Relaxed structures: Fm-3m MgSe(100) on R-3m Sb2Te3(0001)

8 cells of MgSe(100) on 7 of Sb2Te3(0001), with [01-1] along [10-10]; the film is strained by −2.8% and −3.8% in the plane and +2.1% along its normal. The learned potential PET-MAD placed the film on the substrate, for up to three pairs of terminations. DFT then relaxed up to 6 Å on each side of the interface, with the rest of the substrate held and the rest of the film rigid, and the same atoms of each slab alone.

The interface (56 Mg, 42 Sb, 56 Se and 63 Te atoms), relaxed in r2SCAN+rVV10:
217
Lattice="0 7.4168 0 -14.9872 -3.7084 0 0 0 61.44" pbc="T T F"
Te -12.841 0 6.662
Te -8.559 0 6.662
Te -4.277 0 6.662
Te -14.982 3.709 6.662
Te -10.7 3.709 6.662
Te -6.418 3.709 6.662
Te -2.136 3.709 6.662
Sb -12.842 -2.469 8.353
Sb -14.983 1.239 8.353
Sb -10.701 1.239 8.353
Sb -6.419 1.239 8.353
Sb -2.137 1.239 8.353
Sb -8.56 4.948 8.353
Sb -4.278 4.948 8.353
Te -14.985 -1.234 10.325
Te -10.703 -1.234 10.325
Te -6.421 -1.234 10.325
Te -12.844 2.474 10.325
Te -8.562 2.474 10.325
Te -4.28 2.474 10.325
Te -2.139 6.183 10.325
Sb -12.846 0 12.293
Sb -8.564 0 12.293
Sb -4.282 0 12.293
Sb 0 0 12.293
Sb -10.705 3.708 12.293
Sb -6.423 3.708 12.293
Sb -2.141 3.708 12.293
Te -12.846 -2.472 13.994
Te -10.705 1.236 13.994
Te -6.423 1.236 13.994
Te -2.141 1.236 13.994
Te -8.564 4.944 13.994
Te -4.282 4.944 13.994
Te 0 4.944 13.994
Te -10.705 -1.236 17.023
Te -6.423 -1.236 17.023
Te -12.846 2.472 17.023
Te -8.564 2.472 17.023
Te -4.282 2.472 17.023
Te 0 2.472 17.023
Te -2.141 6.181 17.023
Sb -12.846 0 18.724
Sb -8.564 0 18.724
Sb -4.282 0 18.724
Sb 0 0 18.724
Sb -10.705 3.708 18.724
Sb -6.423 3.708 18.724
Sb -2.141 3.708 18.724
Te -12.846 -2.472 20.698
Te -10.705 1.236 20.698
Te -6.423 1.236 20.698
Te -2.141 1.236 20.698
Te -8.564 4.944 20.698
Te -4.282 4.944 20.698
Te 0 4.944 20.698
Sb -10.705 -1.236 22.672
Sb -6.423 -1.236 22.672
Sb -12.846 2.472 22.672
Sb -8.564 2.472 22.672
Sb -4.282 2.472 22.672
Sb 0 2.472 22.672
Sb -2.141 6.181 22.672
Te -12.846 0 24.373
Te -8.564 0 24.373
Te -4.282 0 24.373
Te 0 0 24.373
Te -10.705 3.708 24.373
Te -6.423 3.708 24.373
Te -2.141 3.708 24.373
Te -12.846 -2.472 27.402
Te -10.705 1.236 27.402
Te -6.423 1.236 27.402
Te -2.141 1.236 27.402
Te -8.564 4.944 27.402
Te -4.282 4.944 27.402
Te 0 4.944 27.402
Sb -10.705 -1.236 29.103
Sb -6.423 -1.236 29.103
Sb -12.846 2.472 29.103
Sb -8.564 2.472 29.103
Sb -4.282 2.472 29.103
Sb 0 2.472 29.103
Sb -2.141 6.181 29.103
Te -12.838 0.005 31.082
Te -8.554 -0.005 31.07
Te -4.279 -0.012 31.063
Te -10.717 3.704 31.07
Te -6.433 3.713 31.082
Te -2.142 3.718 31.088
Te -0.006 7.404 31.062
Sb -10.733 1.201 33.045
Sb -8.539 4.91 33.046
Sb -4.272 4.916 33.026
Sb -0.015 4.916 33.026
Sb -12.829 -2.508 33.067
Sb -6.444 1.2 33.068
Sb -2.144 1.203 33.077
Te -10.753 -1.254 34.743
Te -6.461 -1.25 34.73
Te -12.812 2.459 34.729
Te -8.521 2.456 34.743
Te -4.266 2.451 34.75
Te -0.021 2.45 34.749
Te -2.143 6.168 34.72
Se -13.385 -3.092 37.958
Se -13.384 0.618 37.955
Se -9.636 0.618 37.953
Se -5.887 0.616 37.958
Se -2.143 0.615 37.962
Se -9.637 4.326 37.952
Se -5.888 4.327 37.956
Se -2.143 4.327 37.957
Mg -4.016 2.471 38.14
Mg -0.27 2.471 38.14
Mg -11.51 -1.236 38.154
Mg -7.762 -1.236 38.187
Mg -11.511 2.472 38.187
Mg -7.763 2.472 38.154
Mg -4.016 6.18 38.214
Mg -0.27 6.18 38.213
Mg -13.382 -3.085 40.757
Se -11.508 -1.236 40.832
Se -7.761 -1.236 40.841
Mg -13.382 0.614 40.758
Mg -9.635 0.619 40.756
Mg -5.889 0.624 40.757
Mg -2.142 0.625 40.759
Se -11.51 2.473 40.841
Se -7.764 2.473 40.832
Se -4.016 2.473 40.831
Se -0.268 2.473 40.831
Mg -9.636 4.327 40.755
Mg -5.889 4.322 40.758
Mg -2.142 4.32 40.759
Se -4.015 6.181 40.851
Se -0.269 6.181 40.851
Se -13.383 -3.09 43.606
Mg -11.509 -1.236 43.606
Mg -7.763 -1.236 43.606
Se -13.383 0.619 43.606
Se -9.636 0.619 43.606
Se -5.889 0.619 43.606
Se -2.143 0.619 43.606
Mg -11.509 2.473 43.606
Mg -7.763 2.473 43.606
Mg -4.016 2.473 43.606
Mg -0.269 2.473 43.606
Se -9.636 4.327 43.606
Se -5.889 4.327 43.606
Se -2.143 4.327 43.606
Mg -4.016 6.181 43.606
Mg -0.269 6.181 43.606
Mg -13.383 -3.09 46.39
Se -11.509 -1.236 46.39
Se -7.763 -1.236 46.39
Mg -13.383 0.619 46.39
Mg -9.636 0.619 46.39
Mg -5.889 0.619 46.39
Mg -2.143 0.619 46.39
Se -11.509 2.473 46.39
Se -7.763 2.473 46.39
Se -4.016 2.473 46.39
Se -0.269 2.473 46.39
Mg -9.636 4.327 46.39
Mg -5.889 4.327 46.39
Mg -2.143 4.327 46.39
Se -4.016 6.181 46.39
Se -0.269 6.181 46.39
Se -13.383 -3.09 49.174
Mg -11.509 -1.236 49.174
Mg -7.763 -1.236 49.174
Se -13.383 0.619 49.174
Se -9.636 0.619 49.174
Se -5.889 0.619 49.174
Se -2.143 0.619 49.174
Mg -11.509 2.473 49.174
Mg -7.763 2.473 49.174
Mg -4.016 2.473 49.174
Mg -0.269 2.473 49.174
Se -9.636 4.327 49.174
Se -5.889 4.327 49.174
Se -2.143 4.327 49.174
Mg -4.016 6.181 49.174
Mg -0.269 6.181 49.174
Se -11.508 -1.238 51.914
Se -7.761 -1.238 51.914
Se -11.508 2.47 51.914
Se -7.761 2.47 51.914
Se -4.014 2.47 51.914
Se -0.267 2.47 51.914
Se -4.014 6.178 51.914
Se -0.267 6.178 51.914
Mg -13.381 -3.091 52.041
Mg -13.381 0.618 52.041
Mg -9.634 0.618 52.041
Mg -5.888 0.618 52.041
Mg -2.141 0.618 52.041
Mg -9.634 4.326 52.041
Mg -5.888 4.326 52.041
Mg -2.141 4.326 52.041
Mg -11.526 -1.239 54.573
Mg -7.779 -1.239 54.573
Mg -11.526 2.47 54.573
Mg -7.779 2.47 54.573
Mg -4.033 2.47 54.573
Mg -0.286 2.47 54.573
Mg -4.033 6.178 54.573
Mg -0.286 6.178 54.573
Se -13.399 -3.095 54.821
Se -13.399 0.613 54.821
Se -9.652 0.613 54.821
Se -5.906 0.613 54.821
Se -2.159 0.614 54.821
Se -9.652 4.322 54.821
Se -5.906 4.322 54.821
Se -2.159 4.322 54.821

The strained slab of Fm-3m MgSe(100) alone (56 Mg and 56 Se atoms), relaxed in r2SCAN+rVV10:
112
Lattice="0 7.4168 0 -14.9872 -3.7084 0 0 0 30.24" pbc="T T F"
Se -13.382 -3.085 6.662
Se -13.382 0.623 6.662
Se -9.635 0.623 6.662
Se -5.888 0.623 6.662
Se -2.141 0.623 6.662
Se -9.635 4.332 6.662
Se -5.888 4.332 6.662
Se -2.141 4.332 6.662
Mg -11.508 -1.231 6.929
Mg -7.762 -1.231 6.929
Mg -11.508 2.478 6.929
Mg -7.762 2.478 6.929
Mg -4.015 2.477 6.929
Mg -0.268 2.478 6.929
Mg -4.015 6.186 6.929
Mg -0.268 6.186 6.929
Mg -13.382 -3.085 9.468
Mg -13.382 0.623 9.469
Mg -9.635 0.623 9.468
Mg -5.888 0.623 9.469
Mg -2.141 0.623 9.468
Mg -9.635 4.332 9.469
Mg -5.888 4.332 9.468
Mg -2.141 4.332 9.468
Se -11.508 -1.231 9.579
Se -7.761 -1.231 9.579
Se -11.508 2.477 9.579
Se -7.761 2.477 9.579
Se -4.015 2.478 9.579
Se -0.268 2.477 9.579
Se -4.015 6.186 9.579
Se -0.268 6.186 9.579
Se -13.381 -3.084 12.335
Mg -11.508 -1.229 12.335
Mg -7.761 -1.229 12.335
Se -13.381 0.625 12.335
Se -9.634 0.625 12.335
Se -5.887 0.625 12.335
Se -2.141 0.625 12.335
Mg -11.508 2.479 12.335
Mg -7.761 2.479 12.335
Mg -4.014 2.479 12.335
Mg -0.267 2.479 12.335
Se -9.634 4.333 12.335
Se -5.887 4.333 12.335
Se -2.141 4.333 12.335
Mg -4.014 6.187 12.335
Mg -0.267 6.187 12.335
Mg -13.381 -3.084 15.119
Se -11.508 -1.229 15.119
Se -7.761 -1.229 15.119
Mg -13.381 0.625 15.119
Mg -9.634 0.625 15.119
Mg -5.887 0.625 15.119
Mg -2.141 0.625 15.119
Se -11.508 2.479 15.119
Se -7.761 2.479 15.119
Se -4.014 2.479 15.119
Se -0.267 2.479 15.119
Mg -9.634 4.333 15.119
Mg -5.887 4.333 15.119
Mg -2.141 4.333 15.119
Se -4.014 6.187 15.119
Se -0.267 6.187 15.119
Se -13.381 -3.084 17.903
Mg -11.508 -1.229 17.903
Mg -7.761 -1.229 17.903
Se -13.381 0.625 17.903
Se -9.634 0.625 17.903
Se -5.887 0.625 17.903
Se -2.141 0.625 17.903
Mg -11.508 2.479 17.903
Mg -7.761 2.479 17.903
Mg -4.014 2.479 17.903
Mg -0.267 2.479 17.903
Se -9.634 4.333 17.903
Se -5.887 4.333 17.903
Se -2.141 4.333 17.903
Mg -4.014 6.187 17.903
Mg -0.267 6.187 17.903
Se -11.506 -1.232 20.644
Se -7.759 -1.232 20.644
Se -11.506 2.476 20.644
Se -7.759 2.476 20.644
Se -4.012 2.476 20.644
Se -0.265 2.476 20.644
Se -4.012 6.185 20.644
Se -0.265 6.185 20.644
Mg -13.379 -3.085 20.771
Mg -13.379 0.624 20.771
Mg -9.633 0.624 20.771
Mg -5.886 0.624 20.771
Mg -2.139 0.624 20.771
Mg -9.633 4.332 20.771
Mg -5.886 4.332 20.771
Mg -2.139 4.332 20.771
Mg -11.524 -1.233 23.303
Mg -7.778 -1.233 23.303
Mg -11.524 2.476 23.303
Mg -7.778 2.476 23.303
Mg -4.031 2.476 23.303
Mg -0.284 2.476 23.303
Mg -4.031 6.184 23.303
Mg -0.284 6.184 23.303
Se -13.397 -3.089 23.551
Se -13.397 0.62 23.551
Se -9.651 0.62 23.551
Se -5.904 0.62 23.551
Se -2.157 0.62 23.551
Se -9.651 4.328 23.551
Se -5.904 4.328 23.551
Se -2.157 4.328 23.551
